Relaxed point defects in Cd2ZnSSe2 (Imm2)

Each is one defect in a periodic cell, named by the atoms that it adds and removes. Nearby atoms may have rearranged, and its site needn't be the most stable one. Unless it was free, the lattice is the bulk crystal's, which may come from another functional.

Zn in place of one S atom (Cd16S7Se16Zn9, charge -1, atomic moments summing to 0.5 μB), relaxed in r2SCAN:
48
Lattice="8.2365 0 -5.9028 -8.2365 0 -5.9028 0 12.5528 0" pbc="T T T"
Cd 0.077 4.29 -11.723
Cd -0.055 8.234 -11.726
Zn 0.027 12.546 -11.683
Se 1.959 8.135 -10.014
Se -1.843 4.554 -9.882
Cd 2.171 1.973 -8.857
Cd -1.931 2.087 -8.87
Cd 2 10.523 -8.868
Cd -2.095 10.648 -8.886
Zn 2.239 6.047 -8.523
Zn -2.265 6.811 -8.325
Zn -0.063 5.828 -7.817
S 4.289 6.213 -7.416
S -4.368 6.385 -7.439
Se -4.183 10.526 -7.253
Se 0.108 1.776 -7.231
Se -4.012 1.928 -7.232
Se -0.058 10.519 -7.227
Se 4.077 10.597 -7.226
Se 4.194 2.045 -7.132
Cd -0.549 8.012 -6.455
Cd 0.258 4.12 -5.986
Cd -3.95 4.292 -6.017
Cd 3.905 8.273 -5.938
Zn 4.115 0.01 -5.77
Cd -4.266 8.317 -5.757
Zn -4.089 12.494 -5.791
Cd 4.334 4.324 -5.705
Zn 0.019 12.43 -5.739
S 6.195 0.078 -4.558
S -6.142 12.523 -4.551
Se 1.705 8.149 -4.52
S -2.046 12.518 -4.511
S 2.074 12.479 -4.5
Se -5.98 4.23 -4.325
Se -1.913 4.281 -4.325
Se -2.101 8.243 -4.252
Se 5.994 8.361 -4.327
Se 2.181 4.234 -4.177
Cd 2.003 10.351 -3.062
Cd -2.04 2.019 -2.975
Cd 2.11 1.914 -2.905
Zn 1.931 6.332 -2.9
Cd -2.059 10.518 -2.923
Zn -2 6.238 -2.846
S -0.019 6.262 -1.546
Se 0.02 1.995 -1.288
Se 0.018 10.531 -1.284

Zn in place of one S atom (Cd16S7Se16Zn9, charge -3, atomic moments summing to 0.5 μB), relaxed in r2SCAN:
48
Lattice="8.2365 0 -5.9028 -8.2365 0 -5.9028 0 12.5528 0" pbc="T T T"
Cd 0 4.284 -11.723
Cd 0 8.258 -11.725
Zn 0 12.55 -11.674
Se -2.118 4.392 -10.158
Se 2.119 4.389 -10.16
Se -2.155 8.339 -10.207
Se 2.152 8.335 -10.203
Cd -1.98 2.099 -8.87
Cd 1.981 2.098 -8.869
Cd -1.994 10.605 -8.849
Cd 1.993 10.604 -8.85
Zn -2.071 6.593 -8.374
Zn 2.066 6.579 -8.376
Zn -0.007 5.435 -8.031
S -4.25 6.325 -7.445
S 4.247 6.323 -7.446
Se -4.056 1.944 -7.203
Se 4.056 1.944 -7.202
Se 0 10.393 -7.166
Se -4.098 10.583 -7.228
Se 4.098 10.584 -7.229
Se 0 1.858 -7.144
Cd 0 7.63 -6.688
Cd -4.08 4.287 -5.922
Cd 4.082 4.286 -5.92
Cd -3.981 8.289 -5.855
Cd 3.978 8.289 -5.858
Cd 0 4.348 -5.816
Zn 0 12.402 -5.835
Zn -4.089 12.53 -5.747
Zn 4.089 12.53 -5.746
S -6.179 0.045 -4.54
S 6.179 0.045 -4.54
S -2.057 12.478 -4.491
S 2.057 12.477 -4.49
Se -1.85 8.2 -4.353
Se 1.848 8.2 -4.354
Se -2.1 4.249 -4.137
Se 2.1 4.25 -4.136
Cd -2.066 10.4 -2.973
Cd 2.066 10.4 -2.973
Cd -2.098 1.932 -2.921
Cd 2.097 1.932 -2.921
Zn -2.018 6.331 -2.8
Zn 2.016 6.333 -2.8
S -0.001 6.277 -1.527
Se 0 1.978 -1.298
Se 0 10.562 -1.294

Zn in place of one Se atom (Cd16S8Se15Zn9, charge +2), relaxed in r2SCAN:
48
Lattice="8.2365 0 -5.9028 -8.2365 0 -5.9028 0 12.5528 0" pbc="T T T"
Cd 0 8.262 -11.804
Zn -0.017 12.529 -11.666
Se -2.045 4.358 -10.145
Se 2.007 4.361 -10.139
Se -2.039 8.25 -10.144
Se 2.037 8.243 -10.135
Cd 2.401 2.034 -9.14
Cd -2.197 2.051 -9.028
Cd -2.074 10.533 -8.859
Cd 2.089 10.518 -8.828
Zn -2.071 6.323 -8.663
Zn 2.078 6.32 -8.642
S -4.138 6.303 -7.494
S -0.004 6.268 -7.472
S 4.137 6.294 -7.475
Se -4.11 10.544 -7.205
Se -0.002 10.6 -7.223
Se 4.131 10.567 -7.193
Se -4.067 1.985 -7.138
Se 4.033 1.985 -7.139
Zn -1.226 1.962 -6.364
Cd 4.122 4.339 -5.893
Cd -4.17 4.378 -5.896
Cd -4.148 8.258 -5.872
Cd 0.008 8.283 -5.894
Cd 4.14 8.268 -5.873
Cd -0.014 4.423 -5.778
Zn -4.16 12.468 -5.78
Zn 4.121 12.508 -5.765
Zn 0.044 12.266 -5.53
S -2.07 0.046 -4.507
S 2.078 0.011 -4.491
S -6.191 12.505 -4.527
S 6.179 12.547 -4.515
Se -2.062 8.248 -4.269
Se 2.064 8.249 -4.259
Se -2.126 4.25 -4.208
Se 2.074 4.278 -4.236
Cd 2.044 2.003 -2.918
Cd -2.053 10.501 -2.917
Cd 2.062 10.519 -2.925
Cd -2.062 1.985 -2.794
Zn -2.056 6.305 -2.799
Zn 2.043 6.292 -2.81
S -0.008 6.286 -1.596
Se 0.003 10.573 -1.293
Se 0.032 1.979 -1.243
Cd -0.02 4.316 -0.027

Zn in place of one Se atom (Cd16S8Se15Zn9, charge +4), loosely relaxed in r2SCAN:
48
Lattice="8.2365 0 -5.9028 -8.2365 0 -5.9028 0 12.5528 0" pbc="T T T"
Zn 0.018 12.481 -11.667
Se -2.025 4.373 -10.159
Se -2.006 8.239 -10.19
Se 2.042 8.231 -10.178
Se 2.033 4.353 -10.119
Cd -2.419 2.031 -9.297
Cd 2.445 2.016 -9.182
Cd -2.054 10.507 -8.915
Cd 2.115 10.48 -8.871
Zn -2.042 6.345 -8.691
Zn 2.117 6.344 -8.681
S 0.03 6.317 -7.526
S 4.168 6.299 -7.522
S -4.091 6.357 -7.529
Se 0.014 10.684 -7.288
Se -4.031 1.989 -7.192
Se -4.04 10.496 -7.232
Se 4.127 10.516 -7.233
Se 3.986 1.966 -7.113
Cd 0.073 8.377 -6.018
Cd 4.18 4.363 -5.95
Cd -4.25 4.502 -5.93
Cd 4.157 8.245 -5.867
Cd -4.14 8.258 -5.854
Zn -4.281 12.386 -5.869
Zn 4.152 12.437 -5.813
Cd 0.088 4.873 -5.563
Zn -2.349 2.095 -5.505
Zn 0.116 12.085 -5.414
S 6.192 12.491 -4.588
S -1.983 0.064 -4.51
S -6.175 12.486 -4.532
S 2.149 12.499 -4.486
Se -1.986 8.196 -4.362
Se -2.066 4.117 -4.276
Se 2.057 8.229 -4.315
Se 2.181 4.308 -4.214
Cd 1.87 1.995 -3.092
Cd -2.036 10.327 -2.854
Cd 2.13 10.443 -2.923
Zn 2.094 6.338 -2.803
Zn -2.025 6.463 -2.695
Cd -2.007 1.853 -2.515
S 0.028 6.273 -1.629
Se 0.05 10.576 -1.339
Se 0.157 1.987 -1.16
Cd 0.008 4.363 -0.007
Cd 0.021 8.271 -0.04

Zn in place of one Se atom (Cd16S8Se15Zn9, charge -2), relaxed in r2SCAN:
48
Lattice="8.2365 0 -5.9028 -8.2365 0 -5.9028 0 12.5528 0" pbc="T T T"
Cd 0 8.267 -11.772
Zn -0.002 12.538 -11.734
Se 2.133 4.341 -10.263
Se -2.076 8.297 -10.154
Se 2.078 8.292 -10.157
Cd -1.423 2.033 -9.072
Cd 1.412 2.003 -9.083
Cd -2.001 10.647 -8.879
Cd 2.015 10.639 -8.875
Zn -2.025 6.28 -8.745
Zn 2.024 6.277 -8.747
S -0.001 6.351 -7.513
S -4.036 6.271 -7.442
S 4.03 6.273 -7.438
Se -3.737 1.941 -7.313
Se 3.736 1.936 -7.318
Se -4.009 10.546 -7.156
Se 4.027 10.545 -7.161
Se 0.006 10.623 -7.166
Zn 0.004 1.979 -6.847
Cd -0.022 4.267 -5.96
Cd -3.962 4.192 -5.925
Cd 3.953 4.187 -5.932
Cd -4.061 8.244 -5.852
Cd 4.062 8.248 -5.85
Cd 0 8.32 -5.949
Zn -4.018 0.04 -5.776
Zn 4.024 0.038 -5.78
Zn 0.02 0.049 -5.617
S -6.135 12.533 -4.67
S 6.137 12.548 -4.665
Se 6.097 4.353 -4.368
S -2.116 12.496 -4.369
S 2.135 12.489 -4.358
Se -2.019 8.217 -4.197
Se 2.02 8.22 -4.198
Se -2.048 4.321 -4.111
Se 2.032 4.316 -4.125
Cd -2.239 1.992 -2.852
Cd 2.24 1.996 -2.853
Cd -2.14 10.491 -2.87
Cd 2.151 10.486 -2.855
Zn -2.121 6.276 -2.706
Zn 2.118 6.27 -2.72
S 0.001 6.304 -1.552
Se 0.002 1.981 -1.344
Se 0.001 10.535 -1.324
Cd 0 4.294 -0.004

Zn in place of one Se atom (Cd16S8Se15Zn9, charge -4), relaxed in r2SCAN:
48
Lattice="8.2365 0 -5.9028 -8.2365 0 -5.9028 0 12.5528 0" pbc="T T T"
Zn -0.033 -0.001 -11.723
Cd -0.019 4.266 -11.748
Se -2.125 4.291 -10.157
Se 2.083 4.279 -10.155
Se -2.062 8.297 -10.083
Se 2.02 8.282 -10.099
Cd 1.915 10.634 -8.769
Cd -1.946 10.657 -8.75
Zn -1.977 6.227 -8.675
Zn 1.924 6.222 -8.68
Cd -1.453 1.977 -8.618
Cd 1.403 1.978 -8.616
S 4.032 6.299 -7.45
S -0.023 6.052 -7.37
S -4.08 6.298 -7.441
Se -4.105 2.025 -7.221
Se 4.038 2.03 -7.215
Se -4.115 10.571 -7.171
Se 4.072 10.565 -7.178
Se -0.004 10.895 -6.981
Cd 0.046 3.42 -6.373
Zn 1.115 0.846 -6.225
Cd -0.028 8.336 -6.224
Zn -1.27 1.044 -6.122
Cd 8.209 8.314 -5.885
Zn -4.375 0.07 -5.777
Zn 4.309 0.069 -5.779
Cd -4.049 4.268 -5.828
Cd 4.008 4.274 -5.829
Cd -4.111 8.272 -5.83
Cd 4.076 8.269 -5.825
S -6.319 12.544 -4.555
S 6.254 12.541 -4.561
S 2.43 0.033 -4.372
S -2.52 0.053 -4.341
Se -1.926 4.4 -4.293
Se 1.894 4.395 -4.277
Se -1.994 8.224 -4.266
Se 1.95 8.22 -4.269
Cd 2.109 2.147 -2.955
Cd -2.15 10.51 -2.993
Cd 2.113 10.505 -2.995
Cd -2.175 2.181 -2.924
Zn -2.132 6.257 -2.77
Zn 2.086 6.262 -2.761
S -0.021 6.297 -1.521
Se -0.025 1.992 -1.364
Se -0.021 10.574 -1.403

Zn in place of one Se atom (Cd16S8Se15Zn9, charge +3, atomic moments summing to 0.5 μB), relaxed in r2SCAN:
48
Lattice="8.2365 0 -5.9028 -8.2365 0 -5.9028 0 12.5528 0" pbc="T T T"
Zn 0.014 12.503 -11.669
Se -2.049 4.386 -10.16
Se -2.026 8.248 -10.162
Se 2.03 8.232 -10.158
Se 1.989 4.349 -10.126
Cd 2.438 2.024 -9.168
Cd -2.342 2.05 -9.19
Cd -2.06 10.518 -8.872
Cd 2.1 10.495 -8.849
Zn -2.05 6.344 -8.66
Zn 2.086 6.327 -8.663
S -4.123 6.322 -7.515
S 0.012 6.252 -7.482
S 4.153 6.297 -7.512
Se -4.071 10.526 -7.205
Se 0.014 10.607 -7.237
Se 4.142 10.558 -7.226
Se -4.001 2.007 -7.125
Se 4.001 1.976 -7.113
Zn -1.75 2.188 -5.894
Cd 4.127 4.363 -5.918
Cd -4.244 4.452 -5.894
Cd -4.154 8.252 -5.867
Cd 0.038 8.277 -5.936
Cd 4.161 8.262 -5.889
Cd 0.004 4.431 -5.783
Zn -4.19 12.438 -5.807
Zn 4.137 12.473 -5.776
Zn 0.103 12.138 -5.45
S -2.003 0.129 -4.552
S -6.168 12.492 -4.532
S 2.126 12.534 -4.468
S 6.197 12.51 -4.549
Se -2.037 8.235 -4.312
Se 2.076 8.241 -4.293
Se -2.149 4.194 -4.21
Se 2.088 4.293 -4.244
Cd 2.009 2.013 -2.98
Cd -2.036 10.45 -2.912
Cd 2.106 10.472 -2.915
Zn 2.057 6.314 -2.819
Zn -2.031 6.364 -2.768
Cd -2.047 1.95 -2.648
S 0.008 6.283 -1.615
Se 0.025 10.576 -1.323
Se 0.104 1.978 -1.211
Cd -0.02 4.337 -0.03
Cd -0.002 8.266 -0.022

Zn in place of one Se atom (Cd16S8Se15Zn9, charge -3, atomic moments summing to 0.5 μB), relaxed in r2SCAN:
48
Lattice="8.2365 0 -5.9028 -8.2365 0 -5.9028 0 12.5528 0" pbc="T T T"
Cd -0.001 4.289 -11.804
Cd 0 8.269 -11.776
Zn -0.001 12.544 -11.718
Se 2.138 4.356 -10.272
Se -2.075 8.303 -10.157
Se 2.076 8.3 -10.159
Cd -1.459 2.02 -9.019
Cd 1.459 2.003 -9.028
Cd -1.994 10.662 -8.875
Cd 2.002 10.658 -8.875
Zn -2.018 6.275 -8.753
Zn 2.016 6.274 -8.754
S -0.001 6.335 -7.508
S -4.031 6.278 -7.449
S 4.026 6.28 -7.446
Se -3.79 1.94 -7.308
Se 3.789 1.938 -7.311
Se -4.006 10.535 -7.156
Se 4.016 10.536 -7.159
Se 0.004 10.648 -7.155
Zn 0.009 1.957 -6.924
Cd -0.013 4.213 -5.98
Cd 0 8.327 -5.969
Cd -3.964 4.185 -5.929
Cd 3.958 4.182 -5.933
Zn -4.024 0.045 -5.781
Zn 4.03 0.044 -5.784
Cd -4.055 8.238 -5.848
Cd 4.056 8.241 -5.847
Zn 0.017 0.095 -5.611
S -6.131 12.525 -4.68
S 6.134 12.534 -4.675
Se 6.094 4.361 -4.373
S -2.12 12.493 -4.373
S 2.135 12.489 -4.364
Se -2.013 8.222 -4.193
Se 2.014 8.224 -4.194
Se -2.038 4.319 -4.122
Se 2.028 4.316 -4.131
Cd -2.15 10.504 -2.868
Cd 2.156 10.5 -2.858
Cd -2.217 1.99 -2.828
Cd 2.218 1.993 -2.828
Zn -2.123 6.263 -2.717
Zn 2.118 6.259 -2.726
S 0 6.306 -1.555
Se 0.001 1.981 -1.329
Se 0 10.538 -1.326

One interstitial Zn atom (Cd32S16Se32Zn17, charge +2), relaxed in r2SCAN:
97
Lattice="8.2365 0 -11.8057 8.2365 0 11.8057 8.2365 -12.5528 0" pbc="T T T"
Zn 16.454 -12.521 -11.643
Se 14.41 -8.283 -10.142
Se 10.317 -4.266 -10.106
Cd 14.425 -10.582 -8.816
Cd 10.154 -1.83 -8.814
Zn 14.555 -6.362 -8.703
Zn 12.354 -4.161 -8.708
S 12.355 -6.202 -7.474
Se 12.355 -2.099 -7.25
Se 12.354 -10.558 -7.193
Se 16.478 -10.585 -7.177
Se 8.185 -1.987 -7.149
Cd 16.492 -8.292 -5.866
Cd 8.205 -4.304 -5.868
Cd 12.355 -8.333 -5.794
Zn 12.354 -12.532 -5.736
Zn 16.457 -12.543 -5.723
Zn 20.591 -12.519 -5.691
Cd 12.355 -4.333 -5.602
S 14.407 -12.535 -4.518
S 10.301 -0.037 -4.532
Se 18.543 -8.272 -4.236
Se 10.273 -8.232 -4.222
Se 14.436 -8.231 -4.222
Se 6.159 -4.307 -4.218
Se 10.219 -4.291 -4.166
Se 14.49 -4.291 -4.166
Cd 6.167 -1.981 -2.954
Cd 10.298 -10.553 -2.925
Cd 14.412 -10.552 -2.925
Cd 18.548 -10.583 -2.944
Cd 10.288 -1.968 -2.875
Cd 14.421 -1.968 -2.875
Zn 6.176 -6.299 -2.803
Zn 18.532 -6.299 -2.804
Zn 10.289 -6.286 -2.745
Zn 14.419 -6.286 -2.745
S 8.213 -6.303 -1.551
S 12.354 -6.267 -1.556
S 16.495 -6.303 -1.551
Se 8.223 -10.58 -1.309
Se 12.355 -10.56 -1.288
Se 16.487 -10.58 -1.309
Se 20.591 -10.594 -1.288
Se 8.199 -1.955 -1.27
Se 12.354 -1.992 -1.255
Se 16.51 -1.955 -1.27
Se 4.118 -1.939 -1.293
Cd 4.117 -4.276 -0.135
Cd 8.351 -4.276 -0.065
Cd 16.358 -4.277 -0.065
Cd 8.239 -8.303 0.029
Cd 12.355 -8.266 0.022
Cd 16.47 -8.303 0.029
Cd 20.592 -8.297 0.017
Cd 12.354 -4.297 0.058
Zn 12.354 -12.521 0.161
Zn 16.491 -12.521 0.163
Zn 12.354 -0.001 0.169
S 10.29 -12.497 1.363
S 14.418 -12.497 1.363
S 18.533 -12.549 1.383
S 22.648 -12.549 1.382
Se 18.536 -8.283 1.663
Se 10.3 -8.245 1.662
Se 14.41 -8.245 1.662
Se 6.155 -4.266 1.7
Se 10.279 -4.296 1.694
Se 14.43 -4.296 1.694
Cd 18.52 -10.582 2.989
Cd 10.287 -10.525 2.982
Cd 14.421 -10.525 2.982
Cd 10.323 -1.971 2.975
Cd 14.387 -1.971 2.975
Cd 6.319 -1.831 2.992
Zn 18.393 -6.363 3.104
Zn 10.324 -6.293 3.12
Zn 14.385 -6.293 3.119
S 12.355 -6.289 4.344
S 8.278 -6.29 4.359
S 16.432 -6.29 4.358
Se 12.354 -10.617 4.609
Se 16.468 -10.585 4.628
Se 12.355 -1.972 4.639
Se 8.288 -1.986 4.657
Cd 12.355 -8.297 5.916
Cd 16.455 -8.292 5.939
Cd 8.267 -4.304 5.938
Cd 12.355 -4.291 5.927
Zn 16.488 -12.543 6.082
S 18.538 -12.535 7.287
S 6.171 -0.037 7.273
Se 14.403 -8.272 7.57
Se 10.313 -4.307 7.588
Cd 14.398 -10.583 8.861
Cd 10.306 -1.981 8.851
S 12.354 -6.318 10.226

One interstitial Cd atom (Cd33S16Se32Zn16, charge +2), relaxed in r2SCAN:
97
Lattice="8.2365 0 -11.8057 8.2365 0 11.8057 8.2365 -12.5528 0" pbc="T T T"
Zn 16.456 -12.526 -11.663
Se 14.405 -8.29 -10.177
Se 10.202 -4.292 -10.2
Cd 14.422 -10.585 -8.85
Cd 10.163 -1.83 -8.825
Zn 14.559 -6.386 -8.723
Cd 12.355 -4.118 -8.71
S 12.354 -6.329 -7.438
Se 12.354 -10.594 -7.226
Se 16.475 -10.581 -7.21
Se 8.186 -1.977 -7.172
Se 12.354 -1.978 -7.172
Cd 16.493 -8.295 -5.887
Cd 8.217 -4.303 -5.909
Cd 12.354 -8.411 -5.778
Zn 4.118 -0.008 -5.767
Zn 16.46 -12.53 -5.746
Zn 20.591 -12.405 -5.647
Cd 12.354 -4.366 -5.607
S 14.407 -12.543 -4.547
S 18.528 -12.549 -4.537
Se 18.544 -8.262 -4.255
Se 6.167 -4.3 -4.258
Se 10.263 -8.258 -4.233
Se 14.446 -8.258 -4.234
Se 10.217 -4.292 -4.184
Se 14.491 -4.292 -4.184
Cd 6.166 -1.986 -2.98
Cd 10.293 -10.577 -2.938
Cd 14.416 -10.576 -2.938
Cd 18.534 -10.554 -2.938
Cd 10.301 -1.952 -2.915
Cd 14.409 -1.952 -2.915
Zn 6.175 -6.282 -2.832
Zn 10.291 -6.304 -2.777
Zn 14.417 -6.304 -2.778
Zn 18.534 -6.281 -2.832
S 8.219 -6.307 -1.591
S 12.354 -6.268 -1.589
S 16.49 -6.307 -1.591
Se 8.232 -10.574 -1.311
Se 12.355 -10.567 -1.308
Se 16.477 -10.574 -1.31
Se 20.591 -10.587 -1.305
Se 4.119 -1.951 -1.319
Se 12.355 -1.99 -1.286
Se 8.21 -1.938 -1.317
Se 16.499 -1.938 -1.317
Cd 4.118 -4.273 -0.127
Cd 8.412 -4.264 -0.142
Cd 16.298 -4.264 -0.142
Cd 8.242 -8.286 0.009
Cd 12.355 -8.266 -0.011
Cd 16.468 -8.285 0.009
Cd 20.591 -8.278 -0.026
Cd 12.355 -4.297 0.023
Zn 12.354 -12.534 0.13
Zn 16.488 -12.526 0.143
Zn 12.354 0 0.139
S 10.295 -12.506 1.34
S 14.413 -12.506 1.341
S 10.297 -0.002 1.353
S 14.411 -0.001 1.353
Se 18.54 -8.291 1.63
Se 10.304 -8.247 1.633
Se 14.406 -8.247 1.633
Se 6.271 -4.292 1.607
Se 10.292 -4.296 1.667
Se 14.417 -4.296 1.666
Cd 10.317 -1.973 2.947
Cd 14.392 -1.972 2.947
Cd 18.523 -10.586 2.956
Cd 10.286 -10.527 2.954
Cd 14.422 -10.526 2.954
Cd 6.309 -1.829 2.983
Zn 18.388 -6.387 3.083
Zn 10.323 -6.297 3.086
Zn 14.386 -6.297 3.086
S 8.281 -6.299 4.333
S 12.354 -6.282 4.31
S 16.428 -6.3 4.332
Se 12.354 -10.572 4.582
Se 16.47 -10.581 4.596
Se 8.287 -1.977 4.635
Se 12.355 -1.99 4.608
Cd 12.354 -8.266 5.901
Cd 16.453 -8.295 5.919
Cd 8.254 -4.303 5.897
Cd 12.354 -4.297 5.896
Zn 16.485 -12.53 6.06
S 14.417 -12.55 7.269
S 18.538 -12.543 7.259
Se 10.305 -4.3 7.547
Se 14.401 -8.262 7.55
Cd 10.308 -1.986 8.826
Cd 14.412 -10.554 8.868
S 12.354 -6.298 10.201

Se in place of one Zn atom (Cd32S16Se33Zn15, charge +2), relaxed in r2SCAN:
96
Lattice="8.2365 0 -11.8057 8.2365 0 11.8057 8.2365 -12.5528 0" pbc="T T T"
Se 8.257 0.001 -11.623
Se 14.376 -8.252 -10.124
Se 10.345 -4.299 -10.125
Cd 14.378 -10.529 -8.791
Cd 10.334 -2.026 -8.789
Zn 10.311 -6.29 -8.67
Zn 14.413 -6.258 -8.672
S 12.363 -6.273 -7.454
Se 12.329 -10.566 -7.166
Se 16.475 -10.578 -7.216
Se 8.239 -1.975 -7.216
Se 12.39 -1.988 -7.171
Cd 12.35 -8.254 -5.861
Cd 16.481 -8.269 -5.897
Cd 8.241 -4.285 -5.896
Cd 12.375 -4.295 -5.853
Zn 4.15 -0.007 -5.759
Zn 8.241 -0.001 -5.767
Zn 12.339 0 -5.76
S 6.193 -0.001 -4.54
S 10.293 0 -4.543
Se 10.279 -8.258 -4.211
Se 14.429 -8.241 -4.247
Se 18.531 -8.242 -4.243
Se 6.189 -4.314 -4.245
Se 10.294 -4.31 -4.245
Se 14.447 -4.291 -4.204
Cd 10.458 -10.578 -3.012
Cd 14.459 -10.552 -2.966
Cd 18.52 -10.555 -2.965
Cd 6.211 -2.001 -2.965
Cd 10.274 -1.997 -2.965
Cd 14.288 -1.973 -2.991
Zn 6.186 -6.267 -2.78
Zn 10.312 -6.266 -2.78
Zn 14.421 -6.288 -2.782
Zn 18.547 -6.288 -2.778
S 8.248 -6.297 -1.564
S 12.365 -6.275 -1.581
S 16.482 -6.26 -1.563
Se 8.261 -10.629 -1.278
Se 12.406 -10.553 -1.295
Se 16.489 -10.571 -1.298
Se 20.565 -10.557 -1.287
Se 4.16 -1.998 -1.291
Se 8.243 -1.983 -1.298
Se 12.322 -1.995 -1.288
Se 16.484 -1.929 -1.273
Cd 16.48 -8.281 0.018
Cd 12.394 -8.243 0.018
Cd 20.565 -8.246 0.019
Cd 4.155 -4.31 0.017
Cd 8.243 -4.276 0.015
Cd 12.328 -4.306 0.017
Zn 12.548 -12.551 0.085
Zn 8.24 -0.001 0.135
Zn 12.179 0.001 0.1
Cd 8.242 -8.127 0.169
Cd 16.476 -4.433 0.173
S 2.314 0.001 1.413
S 6.241 -0.001 1.396
S 10.24 0 1.396
S 14.168 0.001 1.422
Se 10.346 -8.253 1.68
Se 18.529 -8.25 1.674
Se 14.432 -8.25 1.673
Se 6.194 -4.302 1.67
Se 10.291 -4.303 1.673
Se 14.373 -4.3 1.682
Cd 14.435 -10.553 2.971
Cd 18.523 -10.554 2.973
Cd 10.334 -10.525 3.019
Cd 6.199 -2.001 2.971
Cd 10.285 -2 2.972
Cd 14.381 -2.023 3.012
Zn 10.311 -6.262 3.135
Zn 14.41 -6.291 3.136
S 8.243 -6.278 4.327
S 16.479 -6.274 4.327
S 12.361 -6.279 4.355
Se 12.39 -10.564 4.636
Se 16.478 -10.565 4.628
Se 8.241 -1.99 4.627
Se 12.331 -1.993 4.635
Cd 16.479 -8.258 5.913
Cd 8.241 -4.296 5.915
Cd 12.376 -8.258 5.954
Cd 12.344 -4.299 5.951
Zn 8.24 -0.002 6.028
S 6.187 -0.001 7.261
S 10.3 -0.004 7.258
Se 14.449 -8.263 7.602
Se 10.273 -4.295 7.601
Cd 14.297 -10.582 8.817
Cd 10.431 -1.975 8.81
S 12.365 -6.278 10.225

Se in place of one Cd atom (Cd31S16Se33Zn16, charge +2), relaxed in r2SCAN:
96
Lattice="8.2365 0 -11.8057 8.2365 0 11.8057 8.2365 -12.5528 0" pbc="T T T"
Zn 8.236 -0.093 -11.539
Se 14.502 -8.306 -10.173
Se 10.289 -4.296 -10.148
Cd 10.306 -2.031 -8.792
Cd 14.429 -10.709 -8.743
Zn 10.297 -6.273 -8.721
Zn 14.458 -6.169 -8.66
S 12.388 -6.308 -7.517
Se 12.337 -10.553 -7.199
Se 8.237 -1.982 -7.171
Se 12.367 -1.982 -7.163
Se 16.472 -10.556 -7.141
Cd 12.364 -8.255 -5.867
Cd 8.236 -4.306 -5.9
Cd 12.36 -4.315 -5.894
Zn 12.352 -12.54 -5.75
Cd 16.473 -8.25 -5.813
Zn 20.594 -12.539 -5.749
Zn 8.236 -0.022 -5.714
S 14.405 -12.547 -4.529
S 18.541 -12.547 -4.528
Se 6.18 -4.31 -4.255
Se 10.292 -4.311 -4.254
Se 14.399 -8.258 -4.212
Se 18.546 -8.258 -4.211
Se 10.278 -8.24 -4.248
Se 14.407 -4.298 -4.239
Cd 10.336 -10.529 -2.966
Cd 6.169 -1.998 -2.959
Cd 10.306 -1.999 -2.959
Cd 14.397 -1.98 -2.954
Cd 14.427 -10.579 -2.921
Cd 18.521 -10.579 -2.921
Zn 6.127 -6.268 -2.811
Zn 10.346 -6.269 -2.811
Zn 14.438 -6.265 -2.793
Zn 18.506 -6.265 -2.791
S 12.361 -6.262 -1.577
S 16.472 -6.259 -1.558
S 8.238 -6.221 -1.582
Se 12.339 -10.606 -1.285
Se 16.473 -10.56 -1.271
Se 20.608 -10.605 -1.285
Se 4.122 -1.981 -1.303
Se 8.237 -1.963 -1.33
Se 12.352 -1.982 -1.303
Se 16.474 -1.93 -1.323
Se 8.238 -10.579 -1.194
Cd 12.385 -8.284 -0.072
Cd 20.56 -8.284 -0.071
Cd 16.472 -8.247 0.037
Cd 4.099 -4.269 0.011
Cd 12.373 -4.269 0.012
Cd 8.236 -4.218 0.016
Cd 16.472 -4.242 0.002
Se 8.233 -8.322 0.104
Zn 8.236 -0.008 0.136
Zn 4.137 -0.035 0.165
Zn 12.334 -0.034 0.164
S 2.071 -0.041 1.394
S 6.182 -0.019 1.369
S 10.29 -0.019 1.369
S 14.401 -0.04 1.395
Se 10.201 -8.306 1.627
Se 6.173 -4.281 1.642
Se 10.298 -4.281 1.642
Se 14.363 -8.263 1.653
Se 18.581 -8.263 1.653
Se 14.419 -4.297 1.658
Cd 14.425 -10.586 2.949
Cd 18.52 -10.585 2.949
Cd 6.178 -1.982 2.99
Cd 10.296 -1.982 2.99
Cd 14.405 -2.031 3.014
Cd 10.279 -10.709 3.063
Zn 14.411 -6.274 3.085
Zn 10.251 -6.17 3.145
S 12.32 -6.309 4.289
S 16.473 -6.284 4.301
S 8.236 -6.286 4.352
Se 12.371 -10.551 4.606
Se 16.473 -10.565 4.598
Se 8.237 -1.972 4.622
Se 12.343 -1.983 4.642
Cd 12.345 -8.255 5.941
Cd 16.472 -8.263 5.889
Cd 8.236 -4.259 5.944
Cd 12.348 -4.316 5.912
Zn 16.473 -12.538 6.043
S 14.427 -12.524 7.282
S 18.518 -12.523 7.282
Se 14.431 -8.24 7.56
Se 10.302 -4.298 7.567
Cd 14.376 -10.53 8.841
Cd 10.315 -1.98 8.85
S 12.348 -6.262 10.229
